Relaxed structures from a DFT study of an interstitial O2 molecule in amorphous In-Ga-Zn oxide (In:Ga:Zn = 1:4:1)

They can include metastable forms and reference structures, such as a clean host or a free molecule. Learned potentials proposed many of the starting structures, and made any amorphous part.

A periodic cell (Ga48In12O104Zn12, net moment 2 μB), relaxed in r2SCAN:
176
Lattice="12.8856 0 0 0 12.8856 0 0 0 12.8856" pbc="T T T"
In 11.83 8.18 0.076
O 7.337 3.235 0.246
In 1.686 3.277 0.162
O 9.672 4.316 0.186
O 12.15 3.011 0.305
Ga 1.897 7.769 0.291
O 4.509 12.035 0.327
Ga 6.257 0.038 0.437
O 3.837 3.984 0.402
Ga 9.035 2.463 0.597
O 5.753 8.329 0.662
O 8.388 0.652 0.789
O 5.286 1.558 0.926
Ga 1.753 10.703 0.925
O 3.575 6.621 1.014
O 2.825 9.186 1.034
Ga 11.41 11.604 0.989
O 12.757 10.318 1.245
O 12.316 0.306 1.262
O 8.141 8.916 1.345
Ga 10.267 5.944 1.364
O 0.557 7.45 1.499
Ga 7.298 7.211 1.624
Zn 6.376 9.961 1.62
O 9.863 11.152 1.827
O 6.82 11.758 1.787
In 3.704 0.56 1.895
O 1.476 4.533 1.86
O 10.818 7.893 1.921
Ga 4.347 8.077 1.902
O 2.056 1.914 1.99
O 2.058 12.122 2.024
Ga 11.639 3.187 2.126
Zn 3.452 5.01 2.081
O 10.061 2.285 2.161
Ga 8.532 12.345 2.196
O 11.503 4.993 2.378
O 8.675 6.024 2.384
Ga 0.75 0.586 2.535
O 5.852 6.787 2.741
Zn 9.66 9.358 2.722
Zn 0.331 5.91 2.822
O 7.522 2.489 2.856
O 4.945 9.503 2.874
O 6.693 1.613 2.965
In 12.623 8.991 2.966
O 12.821 2.329 3.325
Ga 1.593 3.327 3.328
O 3.412 3.945 3.755
O 8.53 0.033 3.934
O 4.152 1.18 3.88
O 2.938 6.882 3.943
Zn 9.716 1.655 3.968
O 8.663 8.319 4.024
O 11.168 10.015 4.016
O 5.999 4.137 4.114
Ga 9.139 6.6 4.073
O 1.449 9.761 4.052
O 0.155 7.373 4.248
O 0.773 0.058 4.345
O 1.049 4.737 4.502
Ga 5.959 6.422 4.519
Ga 4.815 2.778 4.577
In 4.843 9.973 4.821
O 3.528 11.613 4.831
O 9.199 3.319 4.926
Ga 1.966 8.152 4.87
Ga 1.7 11.431 4.904
O 11.015 0.761 5.01
Ga 7.518 3.907 5.031
Ga 2.905 5.334 5.007
O 10.558 6.017 5.033
O 7.715 5.867 5.188
Ga 4.718 0.089 5.374
Ga 12.712 1.473 5.365
O 6.122 8.216 5.413
O 6.076 11.584 5.401
Ga 7.835 12.053 5.396
O 6.027 1.477 5.6
Ga 12.007 7.116 5.731
Zn 7.959 8.842 5.734
Ga 10.709 10.274 5.74
O 4.686 5.872 5.802
O 8.831 10.551 5.775
O 1.436 2.45 5.926
O 11.837 3.244 5.88
Ga 10.403 4.346 5.96
O 3.515 8.834 5.956
O 4.143 3.28 6.32
Ga 0.528 4.182 6.324
O 11.188 8.586 6.514
O 1.156 7.929 6.626
O 1.285 11.134 6.689
O 7.013 3.797 6.821
O 2.218 5.091 6.771
In 10.432 0.386 6.931
O 12.383 5.761 6.891
O 8.299 0.193 6.957
O 3.726 0.585 7.021
Ga 2.839 2.213 7.069
Ga 5.302 4.548 7.099
O 11.153 11.353 7.148
Zn 6.933 1.882 7.224
Ga 8.089 5.95 7.153
In 5.051 7.73 7.16
O 8.594 7.729 7.242
O 12.527 0.88 7.303
O 9.527 4.889 7.517
In 2.28 9.563 7.551
Ga 1.818 6.585 7.724
O 6.346 6.135 7.806
Ga 10.251 8.143 8.02
O 3.995 10.794 8.001
Zn 0.032 11.841 8.038
O 10.228 2.004 8.347
O 0.067 3.781 8.308
O 3.403 7.341 8.347
Ga 12.067 2.228 8.511
O 6.234 9.036 8.516
Ga 3.306 12.423 8.468
Ga 12.043 5.385 8.754
Ga 8.018 12.646 8.767
O 5.098 4.197 8.897
O 2.655 2.305 8.99
O 6.334 12.049 9.02
O 10.967 6.883 9.117
O 9.471 9.453 9.067
O 7.339 1.544 9.174
O 0.825 6.24 9.241
Ga 5.367 10.51 9.18
O 1.632 12.555 9.166
Ga 7.824 8.662 9.414
O 2.092 9.352 9.584
O 12.454 10.768 9.777
In 9.194 2.787 9.927
Ga 3.946 3.261 9.929
In 6.289 5.65 9.947
O 7.995 6.91 9.862
O 9.321 12.291 9.933
Zn 9.576 5.864 10.035
Ga 1.508 1.218 10.146
O 12.537 1.471 10.13
O 10.955 4.403 10.245
Zn 3.368 8.062 10.195
O 4.119 12.777 10.194
Ga 5.868 0.719 10.291
O 8.112 4.44 10.526
In 10.533 10.661 10.457
Ga 1.588 5.577 10.723
O 3.159 4.619 10.842
Ga 0.953 10.109 10.76
O 4.619 10.077 10.837
O 4.952 7.076 10.864
O 5.09 2.302 11.019
O 7.49 9.307 11.174
O 6.902 0.003 11.617
O 2.498 6.909 11.646
Ga 3.766 11.565 11.618
Zn 5.715 8.683 11.696
Zn 8.937 0.063 11.793
O 9.826 1.884 11.751
O 0.532 4.642 11.804
O 1.572 1.516 11.942
O 5.871 4.943 12
O 0.627 8.744 11.963
O 10.253 9.183 11.987
O 1.969 11.189 11.978
In 11.993 1.159 12.138
Ga 11.535 4.511 12.065
O 10.93 12.111 12.13
Ga 4.142 5.776 12.175
Ga 7.902 4.847 12.384
Ga 8.594 8.547 12.437
O 11.1 6.273 12.565
Ga 5.462 3.1 12.742
O 8.035 6.699 12.799

A periodic cell (Ga48In12O104Zn12, net moment 2 μB), relaxed in HSE06:
176
Lattice="12.8856 0 0 0 12.8856 0 0 0 12.8856" pbc="T T T"
In 11.834 8.17 0.079
O 7.343 3.237 0.228
In 1.689 3.279 0.16
O 9.674 4.317 0.175
O 12.139 3.007 0.294
Ga 1.897 7.777 0.296
O 4.499 12.04 0.33
Ga 6.24 0.028 0.434
O 3.845 3.983 0.389
Ga 9.04 2.466 0.59
O 5.765 8.34 0.661
O 8.41 0.656 0.79
O 5.278 1.553 0.908
Ga 1.76 10.712 0.929
O 3.593 6.622 1.012
O 2.826 9.188 1.039
Ga 11.421 11.608 0.995
O 12.326 0.31 1.26
O 8.15 8.903 1.344
O 12.772 10.33 1.262
Ga 10.283 5.936 1.367
O 0.567 7.462 1.507
Ga 7.31 7.204 1.622
Zn 6.396 9.954 1.645
O 1.485 4.531 1.847
O 9.877 11.162 1.838
O 6.839 11.755 1.764
In 3.703 0.58 1.893
O 10.836 7.896 1.916
Ga 4.356 8.091 1.878
O 2.059 1.919 1.989
O 2.068 12.138 2.016
Ga 11.644 3.184 2.116
Zn 3.465 4.998 2.071
O 10.058 2.305 2.162
Ga 8.541 12.351 2.19
O 11.513 4.986 2.377
O 8.694 6.031 2.378
Ga 0.755 0.591 2.538
O 5.872 6.789 2.744
Zn 9.677 9.35 2.721
O 7.494 2.488 2.816
Zn 0.336 5.915 2.823
O 4.959 9.485 2.887
O 6.694 1.618 2.955
In 12.634 8.995 2.969
O 12.828 2.332 3.314
Ga 1.59 3.335 3.316
O 3.403 3.944 3.756
O 8.529 0.035 3.93
O 4.158 1.173 3.877
Zn 9.717 1.665 3.967
O 2.925 6.889 3.971
O 8.668 8.312 4.024
O 11.18 10.003 4.018
O 5.992 4.101 4.113
Ga 9.131 6.594 4.072
O 1.444 9.765 4.069
O 0.769 0.061 4.348
O 0.147 7.384 4.258
O 1.048 4.732 4.494
Ga 5.955 6.468 4.526
Ga 4.804 2.769 4.59
In 4.829 9.981 4.818
O 3.52 11.612 4.846
O 9.172 3.321 4.931
Ga 1.96 8.159 4.889
Ga 1.692 11.436 4.918
O 11.012 0.782 5.024
Ga 7.497 3.918 5.044
Ga 2.901 5.332 5.002
O 10.543 6.011 5.037
O 7.699 5.873 5.183
Ga 4.709 0.086 5.379
Ga 12.71 1.479 5.375
O 6.116 8.23 5.423
O 6.073 11.582 5.383
Ga 7.831 12.057 5.392
O 6.005 1.464 5.623
Ga 11.985 7.11 5.722
Zn 7.962 8.85 5.727
Ga 10.707 10.272 5.735
O 4.693 5.872 5.79
O 8.832 10.559 5.756
O 1.419 2.453 5.947
O 11.826 3.26 5.872
Ga 10.38 4.339 5.956
O 3.526 8.849 5.97
O 4.13 3.283 6.326
Ga 0.518 4.189 6.315
O 11.179 8.582 6.51
O 1.173 7.948 6.641
O 1.286 11.13 6.701
O 6.993 3.793 6.825
O 2.209 5.101 6.757
In 10.432 0.388 6.931
O 12.399 5.777 6.889
O 8.307 0.177 6.967
O 3.705 0.586 7.026
Ga 2.83 2.217 7.077
Ga 5.293 4.553 7.091
Ga 8.073 5.972 7.145
O 11.15 11.362 7.13
Zn 6.935 1.879 7.229
In 5.049 7.735 7.164
O 8.593 7.74 7.239
O 12.509 0.886 7.313
O 9.5 4.901 7.503
In 2.289 9.571 7.557
Ga 1.817 6.589 7.719
O 6.335 6.141 7.797
Ga 10.252 8.144 8.018
O 3.987 10.803 8.024
Zn 0.028 11.841 8.041
O 0.047 3.78 8.293
O 3.407 7.336 8.34
O 10.22 1.99 8.366
Ga 12.055 2.229 8.524
O 6.233 9.037 8.523
Ga 3.303 12.433 8.482
Ga 12.061 5.389 8.75
Ga 8.022 12.64 8.776
O 5.086 4.219 8.892
O 2.658 2.314 8.997
O 6.34 12.046 9.031
O 10.966 6.871 9.095
O 9.478 9.433 9.084
O 7.347 1.532 9.182
O 0.841 6.225 9.242
Ga 5.369 10.513 9.185
O 1.633 12.572 9.176
Ga 7.825 8.647 9.412
O 2.087 9.346 9.583
O 7.983 6.888 9.831
O 12.45 10.761 9.793
In 9.185 2.766 9.941
Ga 3.95 3.272 9.928
In 6.28 5.649 9.941
O 9.308 12.256 9.949
Zn 9.561 5.821 9.951
Ga 1.505 1.233 10.15
O 12.539 1.486 10.143
O 10.963 4.401 10.239
Zn 3.358 8.043 10.189
O 4.127 12.773 10.2
Ga 5.872 0.714 10.297
O 8.115 4.425 10.512
In 10.536 10.649 10.469
Ga 1.59 5.574 10.735
O 3.162 4.626 10.843
Ga 0.955 10.101 10.763
O 4.628 10.081 10.841
O 4.947 7.068 10.867
O 5.096 2.306 11.002
O 7.5 9.274 11.172
O 6.899 0.005 11.626
Ga 3.77 11.561 11.62
O 9.825 1.879 11.747
O 2.49 6.907 11.657
Zn 5.718 8.674 11.691
Zn 8.94 0.057 11.801
O 0.537 4.628 11.802
O 1.576 1.534 11.94
O 5.874 4.939 11.981
O 0.622 8.749 11.977
O 10.259 9.172 11.992
O 1.979 11.175 11.979
In 11.991 1.158 12.141
Ga 11.535 4.511 12.056
O 10.946 12.11 12.136
Ga 4.147 5.77 12.173
Ga 7.911 4.843 12.367
Ga 8.601 8.534 12.44
O 11.126 6.264 12.587
Ga 5.47 3.096 12.727
O 8.034 6.691 12.797

A periodic cell (Ga48In12O104Zn12, charge -1, net moment 1 μB), relaxed in r2SCAN:
176
Lattice="12.8856 0 0 0 12.8856 0 0 0 12.8856" pbc="T T T"
In 11.92 8.274 0.026
In 1.783 3.371 0.096
O 9.744 4.409 0.127
O 12.214 3.042 0.226
O 7.376 3.423 0.322
Ga 1.987 7.886 0.292
O 4.583 12.188 0.276
Ga 6.323 0.192 0.449
O 3.939 4.143 0.368
Ga 9.025 2.588 0.607
O 5.83 8.445 0.608
O 8.336 0.801 0.81
Ga 1.752 10.789 0.832
O 5.391 1.701 1.006
O 3.645 6.75 0.967
O 2.901 9.312 1.047
Ga 11.396 11.699 1.04
O 12.357 0.396 1.194
Ga 10.352 6.035 1.308
O 8.216 9.011 1.315
O 12.765 10.454 1.281
O 0.629 7.532 1.467
Ga 7.383 7.301 1.586
Zn 6.472 10.056 1.591
In 3.755 0.634 1.819
O 1.563 4.615 1.796
Ga 4.413 8.224 1.831
O 6.829 11.862 1.792
O 2.11 1.988 1.922
O 10.884 7.977 1.877
O 9.848 11.301 1.901
O 2.091 12.2 1.96
O 10.086 2.382 2.132
Ga 11.698 3.242 2.056
Zn 3.547 5.13 2.051
Ga 8.512 12.498 2.216
O 11.586 5.052 2.3
O 8.761 6.112 2.332
Ga 0.802 0.655 2.483
O 5.943 6.876 2.705
Zn 9.712 9.443 2.706
Zn 0.409 5.97 2.76
In 12.687 9.059 2.931
O 5.074 9.559 2.877
O 12.883 2.396 3.258
Ga 1.68 3.394 3.252
O 3.517 3.999 3.672
O 4.226 1.186 3.809
O 6.225 3.874 3.768
O 8.445 0.274 3.912
Zn 9.775 1.74 3.947
O 3.01 6.934 3.902
O 11.244 10.141 3.931
Ga 9.201 6.663 4.028
O 8.706 8.382 4.01
O 1.498 9.817 4.045
O 0.216 7.414 4.182
O 0.813 0.123 4.306
Ga 4.954 2.766 4.44
O 1.151 4.781 4.447
Ga 6.067 6.714 4.502
O 9.253 3.403 4.829
Ga 2.031 8.195 4.828
In 4.882 10.049 4.813
O 3.557 11.664 4.811
Ga 7.558 3.963 4.916
Ga 3.026 5.365 4.948
Ga 1.73 11.494 4.889
O 11.062 0.823 5
O 10.612 6.041 4.972
O 7.744 5.939 5.12
Ga 4.763 0.132 5.332
Ga 12.767 1.543 5.34
O 6.121 11.629 5.399
Ga 7.848 12.203 5.363
O 6.218 8.363 5.454
O 6.108 1.457 5.551
Ga 12.049 7.151 5.649
O 8.901 10.704 5.649
O 4.824 5.916 5.673
Ga 10.777 10.37 5.657
O 11.904 3.315 5.801
Zn 8.103 8.958 5.757
O 1.498 2.503 5.897
Ga 10.441 4.377 5.894
O 3.576 8.877 5.932
O 4.238 3.347 6.18
Ga 0.607 4.234 6.259
O 11.096 8.597 6.282
O 1.207 7.992 6.555
O 7.044 3.828 6.699
O 2.323 5.155 6.718
O 1.336 11.214 6.684
O 12.499 5.829 6.83
O 8.382 0.279 6.939
In 10.514 0.427 6.935
O 3.803 0.664 6.958
Ga 2.946 2.312 7.006
Ga 5.373 4.599 7.025
Ga 8.168 6.081 7.093
O 11.241 11.386 7.113
Zn 6.979 1.939 7.164
In 5.09 7.81 7.171
O 12.584 0.953 7.315
O 8.67 7.854 7.297
O 9.512 4.893 7.423
In 2.3 9.612 7.536
O 6.402 6.2 7.735
Ga 1.837 6.638 7.658
O 4.07 10.85 7.944
Ga 10.506 8.304 8.017
Zn 0.118 11.949 8.067
O 0.117 3.822 8.246
O 3.391 7.472 8.321
O 10.343 2.007 8.405
Ga 3.403 12.492 8.399
O 6.289 9.094 8.494
Ga 12.175 2.259 8.589
O 12.357 8.992 8.569
Ga 12.103 5.407 8.698
Ga 8.088 12.711 8.739
O 5.145 4.256 8.831
O 2.766 2.449 8.896
O 10.903 6.781 8.961
O 6.41 12.117 8.982
O 7.4 1.617 9.13
O 9.566 9.533 9.053
Ga 5.436 10.584 9.147
O 1.748 12.729 9.086
O 0.871 6.283 9.193
Ga 7.933 8.684 9.304
O 2.192 9.589 9.593
O 8.005 6.949 9.846
In 9.213 2.831 9.889
Ga 4.01 3.335 9.95
In 6.298 5.72 9.891
Zn 9.562 5.84 9.907
O 12.347 8.924 9.891
O 9.384 12.369 9.91
O 12.537 11.419 10.023
Ga 1.704 1.335 10.14
O 4.214 12.882 10.125
O 11.006 4.402 10.21
Zn 3.381 8.209 10.187
Ga 5.94 0.822 10.264
O 12.737 1.663 10.27
In 10.626 10.741 10.435
O 8.142 4.479 10.49
Ga 1.66 5.671 10.687
Ga 0.945 10.275 10.715
O 3.27 4.784 10.78
O 4.974 7.195 10.813
O 4.706 10.198 10.821
O 5.245 2.436 11.006
O 7.585 9.364 11.092
O 6.936 0.077 11.606
O 2.501 7.046 11.608
Zn 5.811 8.773 11.625
Ga 3.835 11.697 11.574
O 2.311 1.838 11.746
O 9.774 1.948 11.743
Zn 8.911 0.097 11.791
O 0.602 4.719 11.756
O 5.956 5.08 11.948
O 2.044 11.368 11.937
Ga 11.601 4.582 12.006
O 10.326 9.314 12.02
In 11.812 1.201 12.094
Ga 4.218 5.894 12.134
O 0.769 9.046 12.125
O 10.793 12.192 12.208
Ga 7.956 4.966 12.336
Ga 8.666 8.648 12.392
O 11.211 6.359 12.52
Ga 5.529 3.208 12.768
O 8.128 6.805 12.768

A periodic cell (Ga48In12O104Zn12, charge -1, net moment 1 μB), relaxed in HSE06:
176
Lattice="12.8856 0 0 0 12.8856 0 0 0 12.8856" pbc="T T T"
In 11.917 8.265 0.028
In 1.793 3.378 0.094
O 9.738 4.413 0.127
O 12.202 3.044 0.219
O 7.376 3.426 0.313
Ga 1.982 7.891 0.294
O 4.574 12.202 0.278
O 3.951 4.147 0.359
Ga 6.318 0.19 0.451
Ga 9.022 2.594 0.61
O 5.836 8.458 0.607
O 8.341 0.807 0.815
Ga 1.758 10.8 0.835
O 5.387 1.7 0.994
O 3.655 6.755 0.963
O 2.896 9.313 1.047
Ga 11.409 11.707 1.042
O 12.366 0.402 1.192
Ga 10.361 6.026 1.309
O 8.22 9.003 1.314
O 12.78 10.467 1.296
O 0.635 7.541 1.477
Ga 7.392 7.298 1.585
Zn 6.484 10.049 1.615
In 3.756 0.65 1.818
O 1.575 4.615 1.785
Ga 4.414 8.241 1.806
O 6.846 11.859 1.773
O 2.116 1.993 1.921
O 10.898 7.981 1.869
O 9.864 11.313 1.906
Ga 11.701 3.24 2.049
Zn 3.558 5.124 2.043
O 2.1 12.217 1.951
O 10.087 2.392 2.131
Ga 8.518 12.5 2.212
O 11.594 5.048 2.296
O 8.775 6.122 2.327
Ga 0.808 0.662 2.483
O 5.961 6.878 2.706
Zn 9.728 9.438 2.702
Zn 0.413 5.974 2.765
In 12.698 9.064 2.933
O 5.075 9.544 2.886
O 0.006 2.402 3.244
Ga 1.681 3.402 3.239
O 3.513 4.001 3.675
O 4.237 1.181 3.804
O 6.226 3.847 3.768
O 8.446 0.261 3.911
Zn 9.758 1.748 3.945
O 2.998 6.941 3.928
O 11.251 10.123 3.938
Ga 9.193 6.663 4.026
O 8.713 8.381 4.009
O 1.494 9.821 4.059
O 0.209 7.429 4.194
O 0.809 0.129 4.306
Ga 4.953 2.758 4.45
O 1.151 4.777 4.437
Ga 6.062 6.728 4.502
O 9.237 3.411 4.827
Ga 2.026 8.204 4.845
In 4.872 10.056 4.807
O 3.551 11.665 4.819
Ga 7.547 3.974 4.92
Ga 3.022 5.365 4.943
Ga 1.725 11.5 4.899
O 11.057 0.85 5.008
O 10.602 6.043 4.968
O 7.736 5.944 5.115
Ga 4.756 0.13 5.335
Ga 12.763 1.551 5.345
O 6.117 11.627 5.384
Ga 7.843 12.2 5.365
O 6.21 8.368 5.454
O 6.095 1.447 5.564
Ga 12.03 7.149 5.644
O 8.899 10.705 5.641
O 4.828 5.913 5.664
Zn 8.099 8.959 5.749
Ga 10.77 10.363 5.656
O 11.898 3.331 5.788
O 1.485 2.507 5.913
Ga 10.428 4.379 5.883
O 3.591 8.894 5.944
O 4.235 3.344 6.184
Ga 0.6 4.241 6.247
O 11.098 8.597 6.295
O 1.234 8.006 6.574
O 7.027 3.826 6.693
O 2.315 5.159 6.704
O 1.338 11.211 6.69
O 12.512 5.841 6.822
O 8.386 0.265 6.947
In 10.512 0.432 6.927
O 3.786 0.666 6.96
Ga 2.94 2.316 7.008
Ga 5.367 4.607 7.019
Ga 8.158 6.096 7.087
O 11.234 11.4 7.09
Zn 6.985 1.941 7.165
In 5.099 7.82 7.171
O 12.565 0.959 7.32
O 8.668 7.861 7.294
O 9.491 4.899 7.4
In 2.315 9.625 7.537
O 6.396 6.207 7.726
Ga 1.851 6.638 7.654
Ga 10.503 8.295 8.023
O 4.064 10.866 7.967
Zn 0.113 11.95 8.066
O 0.089 3.817 8.233
O 3.412 7.454 8.313
O 10.328 1.992 8.424
Ga 3.399 12.508 8.412
O 6.29 9.102 8.5
Ga 12.157 2.258 8.597
O 12.345 8.972 8.596
Ga 12.117 5.41 8.687
Ga 8.088 12.717 8.749
O 5.139 4.279 8.829
O 2.771 2.457 8.9
O 10.899 6.758 8.936
O 6.414 12.121 8.993
O 7.403 1.614 9.137
O 9.574 9.513 9.073
O 1.746 12.746 9.092
O 0.891 6.256 9.186
Ga 5.438 10.593 9.151
Ga 7.933 8.676 9.306
O 2.19 9.571 9.586
O 7.999 6.933 9.821
In 9.213 2.823 9.906
Ga 4.015 3.349 9.943
In 6.295 5.724 9.887
Zn 9.558 5.818 9.879
O 12.376 8.848 9.889
O 9.366 12.342 9.927
O 12.531 11.368 10.013
Ga 1.695 1.352 10.139
O 4.218 12.882 10.132
O 11.008 4.395 10.215
Zn 3.376 8.183 10.175
Ga 5.94 0.82 10.27
O 12.726 1.655 10.273
In 10.623 10.739 10.444
O 8.149 4.47 10.487
Ga 1.66 5.669 10.697
Ga 0.946 10.248 10.715
O 3.27 4.786 10.784
O 4.974 7.188 10.819
O 4.716 10.208 10.823
O 5.24 2.439 10.995
O 7.592 9.339 11.093
O 6.934 0.088 11.614
O 2.494 7.043 11.615
Zn 5.809 8.774 11.622
Ga 3.837 11.695 11.577
O 2.286 1.851 11.746
O 9.775 1.948 11.748
Zn 8.913 0.099 11.8
O 0.606 4.712 11.759
O 5.961 5.076 11.931
O 2.052 11.344 11.935
Ga 11.603 4.58 12.003
O 10.33 9.307 12.018
In 11.808 1.208 12.101
Ga 4.224 5.89 12.133
O 0.756 9.038 12.135
O 10.811 12.199 12.21
Ga 7.957 4.964 12.328
Ga 8.671 8.641 12.396
O 11.222 6.351 12.532
Ga 5.534 3.206 12.757
O 8.123 6.802 12.767

A periodic cell (Ga48In12O104Zn12, charge -2), relaxed in r2SCAN:
176
Lattice="12.8856 0 0 0 12.8856 0 0 0 12.8856" pbc="T T T"
In 11.816 8.269 0.006
In 1.818 3.413 0.105
O 9.719 4.384 0.122
O 8.133 6.697 0.12
O 12.15 3.014 0.248
O 7.362 3.374 0.241
Ga 1.869 7.905 0.211
O 4.504 12.218 0.284
Ga 6.268 0.182 0.388
Ga 9.015 2.55 0.535
O 3.949 4.179 0.492
O 5.713 8.597 0.468
O 8.358 0.753 0.71
Ga 1.714 10.866 0.823
O 5.38 1.701 1.015
O 3.569 6.801 1.001
O 2.772 9.342 0.966
Ga 11.363 11.683 0.972
O 12.316 0.371 1.192
O 12.739 10.425 1.208
Ga 10.242 6.014 1.267
O 8.177 8.942 1.342
O 0.541 7.532 1.412
Zn 6.489 10.045 1.49
Ga 4.333 8.37 1.649
O 6.802 11.859 1.724
In 3.732 0.662 1.839
O 1.55 4.626 1.826
Ga 7.497 7.242 1.797
O 10.811 7.912 1.852
O 9.85 11.274 1.887
O 2.08 1.993 1.962
O 2.054 12.222 1.978
O 10.018 2.366 2.121
Ga 11.631 3.226 2.06
Ga 8.491 12.473 2.14
O 11.559 5.053 2.199
Zn 3.498 5.226 2.163
Ga 0.745 0.67 2.483
O 8.799 5.979 2.477
Zn 0.351 5.949 2.747
O 5.964 6.815 2.704
Zn 9.651 9.398 2.703
O 5.049 9.545 2.827
In 12.641 9.035 2.887
O 12.819 2.378 3.243
Ga 1.63 3.38 3.263
O 3.469 3.953 3.731
O 4.201 1.147 3.841
O 6.181 3.81 3.802
O 8.399 0.217 3.862
Zn 9.742 1.673 3.922
O 2.95 6.829 3.957
O 8.637 8.289 4.012
O 1.468 9.775 3.971
O 11.175 10.004 3.96
Ga 9.243 6.605 4.128
O 0.159 7.392 4.154
O 0.749 0.083 4.299
Ga 4.911 2.719 4.507
O 1.069 4.744 4.458
Ga 6.089 6.626 4.488
O 9.235 3.35 4.818
Ga 1.965 8.152 4.792
In 4.858 9.991 4.773
Ga 1.693 11.449 4.849
O 3.52 11.606 4.8
Ga 7.527 3.865 4.933
O 10.983 0.789 5.047
Ga 2.961 5.28 5.004
O 7.747 5.841 5.141
O 10.654 6.019 5.076
Ga 7.815 12.15 5.332
Ga 4.711 0.082 5.368
Ga 12.709 1.465 5.379
O 6.082 11.578 5.37
O 6.149 8.279 5.46
O 6.059 1.41 5.623
O 8.854 10.624 5.585
O 4.836 5.811 5.677
Ga 12.103 7.183 5.72
Ga 10.728 10.331 5.686
O 11.873 3.262 5.782
Zn 8.01 8.906 5.777
O 1.449 2.456 5.896
Ga 10.415 4.3 5.895
O 3.504 8.826 5.867
O 4.228 3.312 6.26
Ga 0.553 4.167 6.264
O 11.185 8.62 6.45
O 1.109 7.984 6.525
O 1.245 11.092 6.613
O 7.066 3.757 6.731
O 2.254 5.062 6.739
O 3.654 0.642 6.919
O 12.553 5.834 6.891
O 8.301 0.162 6.961
In 10.408 0.44 7.006
Ga 2.878 2.311 7.035
In 4.868 7.54 7.02
Ga 5.409 4.511 7.116
Ga 8.169 5.918 7.088
O 11.174 11.407 7.081
O 8.664 7.697 7.203
O 12.54 0.899 7.309
Zn 6.941 1.81 7.28
O 9.577 4.807 7.468
In 2.337 9.591 7.497
Ga 1.594 6.539 7.632
O 6.452 6.121 7.76
O 4.021 10.927 7.871
Ga 10.288 8.155 7.989
Zn 0.076 11.88 7.987
O 0.032 3.773 8.237
O 3.192 7.28 8.232
O 10.328 2.022 8.434
Ga 3.37 12.541 8.437
O 7.297 10.448 8.46
Ga 12.161 2.185 8.611
Ga 7.905 12.186 8.616
Ga 11.975 5.323 8.736
O 5.334 8.774 8.667
O 6.096 12.632 8.799
O 2.713 2.455 8.934
O 5.011 4.466 8.913
O 10.968 6.851 9.034
Ga 5.496 10.744 8.97
O 9.778 9.529 9.061
O 1.662 12.656 9.079
O 7.352 1.975 9.189
O 0.742 6.208 9.246
O 6.449 8.167 9.373
O 2.165 9.435 9.539
Ga 8.048 9.159 9.639
In 9.121 3.063 9.763
O 12.515 10.931 9.77
O 9.247 12.308 9.836
Ga 3.944 3.428 9.947
In 6.321 5.976 9.944
Zn 3.39 8.046 10.047
O 3.99 0.22 10.169
Ga 5.937 1.047 10.181
Ga 1.754 1.245 10.197
O 10.97 4.438 10.241
O 12.744 1.556 10.25
O 8.177 4.848 10.452
Zn 9.84 6.245 10.504
In 10.604 10.795 10.497
O 8.431 7.522 10.582
Ga 1.548 5.661 10.739
Ga 1.034 10.242 10.692
O 4.782 10.463 10.692
O 5.112 2.513 11.046
O 3.09 4.666 10.974
O 4.849 7.175 10.983
O 7.574 9.817 11.373
O 6.823 0.174 11.531
Zn 5.739 8.971 11.504
Ga 3.828 11.817 11.525
Zn 8.799 0.216 11.592
O 9.742 2.007 11.641
O 2.423 7.02 11.603
O 2.07 1.708 11.907
O 0.513 4.764 11.884
O 0.618 8.927 11.928
O 2.02 11.344 11.899
O 5.915 5.087 11.952
In 11.798 1.238 12.079
Ga 11.541 4.526 12.055
O 10.27 9.346 12.052
O 10.852 12.217 12.122
Ga 4.16 5.886 12.221
Ga 7.864 4.974 12.338
Ga 8.57 8.543 12.308
O 11.025 6.38 12.359
Ga 5.491 3.226 12.792
